Relaxed structures: FeNb2S6

The Fe and Nb atoms of FeNb2S6 were arranged in different patterns on the sites that they share. All patterns used one cell of 18 atoms with 6 of these sites, and the atoms and the lattice relaxed.

FeNb2S6 (Cm), Cm order with 67% unlike pairs, relaxed in r2SCAN+D3(BJ):
{"group": "Cm", "cell": {"a": 5.585, "b": 9.667, "c": 6.332, "beta": 106.84}, "sites": [["Fe", "2a", 0.0004, 0, 0.0001], ["Nb", "4b", 0.0001, 0.3333, 0.0006], ["S", "2a", 0.1051, 0.5, 0.7511], ["S", "2a", 0.2675, 0.5, 0.2479], ["S", "4b", 0.0753, 0.1572, 0.7519], ["S", "4b", 0.239, 0.1571, 0.2494]]}

FeNb2S6 (Cm), Cm order with 67% unlike pairs, relaxed in rVV10:
{"group": "Cm", "cell": {"a": 5.661, "b": 9.798, "c": 6.362, "beta": 106.97}, "sites": [["Fe", "2a", 0.0003, 0, 0.0002], ["Nb", "4b", 0.0001, 0.3334, 0.0006], ["S", "2a", 0.1036, 0.5, 0.7482], ["S", "2a", 0.2674, 0.5, 0.2506], ["S", "4b", 0.0749, 0.1576, 0.7491], ["S", "4b", 0.2402, 0.1575, 0.2523]]}

FeNb2S6 (Cm), Cm order with 67% unlike pairs, relaxed in r2SCAN+rVV10:
{"group": "Cm", "cell": {"a": 5.592, "b": 9.68, "c": 6.37, "beta": 106.77}, "sites": [["Fe", "2a", 0.0003, 0, 0.0001], ["Nb", "4b", 0.0001, 0.3334, 0.0006], ["S", "2a", 0.1055, 0.5, 0.7524], ["S", "2a", 0.2671, 0.5, 0.2467], ["S", "4b", 0.0757, 0.1572, 0.7531], ["S", "4b", 0.2386, 0.1571, 0.2481]]}

FeNb2S6 (Cm), Cm order with 56% unlike pairs, spin-polarized, relaxed in r2SCAN+D3(BJ):
{"group": "Cm", "cell": {"a": 12.21, "b": 9.796, "c": 5.578, "beta": 99.12}, "sites": [["Fe", "4b", 0.1662, 0.1706, 0.981], ["Nb", "2a", 0.1665, 0.5, 0.9801], ["Nb", "2a", 0.1671, 0, 0.4746], ["Nb", "4b", 0.1668, 0.3296, 0.4783], ["S", "2a", 0.0368, 0.5, 0.2703], ["S", "2a", 0.0513, 0, 0.7934], ["S", "2a", 0.2809, 0, 0.8733], ["S", "2a", 0.2978, 0.5, 0.3605], ["S", "4b", 0.0406, 0.3242, 0.7745], ["S", "4b", 0.0407, 0.1656, 0.2516], ["S", "4b", 0.2912, 0.3242, 0.8623], ["S", "4b", 0.2931, 0.166, 0.3385]]}

FeNb2S6 (Cm), Cm order with 56% unlike pairs, spin-polarized, relaxed in rVV10:
{"group": "Cm", "cell": {"a": 12.277, "b": 9.918, "c": 5.639, "beta": 99.21}, "sites": [["Fe", "4b", 0.1662, 0.1705, 0.9805], ["Nb", "2a", 0.1664, 0.5, 0.9809], ["Nb", "2a", 0.1672, 0, 0.4739], ["Nb", "4b", 0.1668, 0.3293, 0.4789], ["S", "2a", 0.0358, 0.5, 0.2709], ["S", "2a", 0.0499, 0, 0.7916], ["S", "2a", 0.2822, 0, 0.8728], ["S", "2a", 0.2989, 0.5, 0.3621], ["S", "4b", 0.0392, 0.3243, 0.7741], ["S", "4b", 0.0395, 0.1654, 0.2508], ["S", "4b", 0.2924, 0.3243, 0.863], ["S", "4b", 0.2944, 0.166, 0.3389]]}

FeNb2S6 (Cm), Cm order with 56% unlike pairs, spin-polarized, relaxed in r2SCAN+rVV10:
{"group": "Cm", "cell": {"a": 12.281, "b": 9.81, "c": 5.586, "beta": 99.08}, "sites": [["Fe", "4b", 0.1662, 0.1706, 0.981], ["Nb", "2a", 0.1665, 0.5, 0.9802], ["Nb", "2a", 0.1671, 0, 0.4746], ["Nb", "4b", 0.1668, 0.3296, 0.4782], ["S", "2a", 0.0373, 0.5, 0.2704], ["S", "2a", 0.0518, 0, 0.7936], ["S", "2a", 0.2804, 0, 0.8731], ["S", "2a", 0.2972, 0.5, 0.3602], ["S", "4b", 0.0412, 0.3242, 0.7747], ["S", "4b", 0.0412, 0.1657, 0.2519], ["S", "4b", 0.2907, 0.3241, 0.862], ["S", "4b", 0.2925, 0.166, 0.3384]]}

FeNb2S6 (Cc), spin-polarized, relaxed in rVV10:
{"group": "Cc", "cell": {"a": 12.312, "b": 9.777, "c": 5.727, "beta": 99.92}, "sites": [["Fe", "4a", 0.4165, 0.4137, 0.4717], ["Nb", "4a", 0.4166, 0.2593, 0.9815], ["Nb", "4a", 0.4168, 0.0866, 0.4875], ["S", "4a", 0.035, 0.0681, 0.3369], ["S", "4a", 0.0433, 0.2418, 0.8694], ["S", "4a", 0.0476, 0.4115, 0.3689], ["S", "4a", 0.2856, 0.0887, 0.7713], ["S", "4a", 0.2895, 0.2582, 0.2758], ["S", "4a", 0.2979, 0.4327, 0.7492]]}

FeNb2S6 (Cc), spin-polarized, relaxed in r2SCAN+rVV10:
{"group": "Cc", "cell": {"a": 12.29, "b": 9.716, "c": 5.671, "beta": 99.66}, "sites": [["Fe", "4a", 0.4164, 0.4109, 0.4741], ["Nb", "4a", 0.4166, 0.2578, 0.9816], ["Nb", "4a", 0.4168, 0.0866, 0.4855], ["S", "4a", 0.0325, 0.0682, 0.3379], ["S", "4a", 0.0422, 0.2425, 0.8666], ["S", "4a", 0.0461, 0.4124, 0.3663], ["S", "4a", 0.2872, 0.0877, 0.7714], ["S", "4a", 0.2907, 0.2574, 0.2754], ["S", "4a", 0.3002, 0.4323, 0.7536]]}
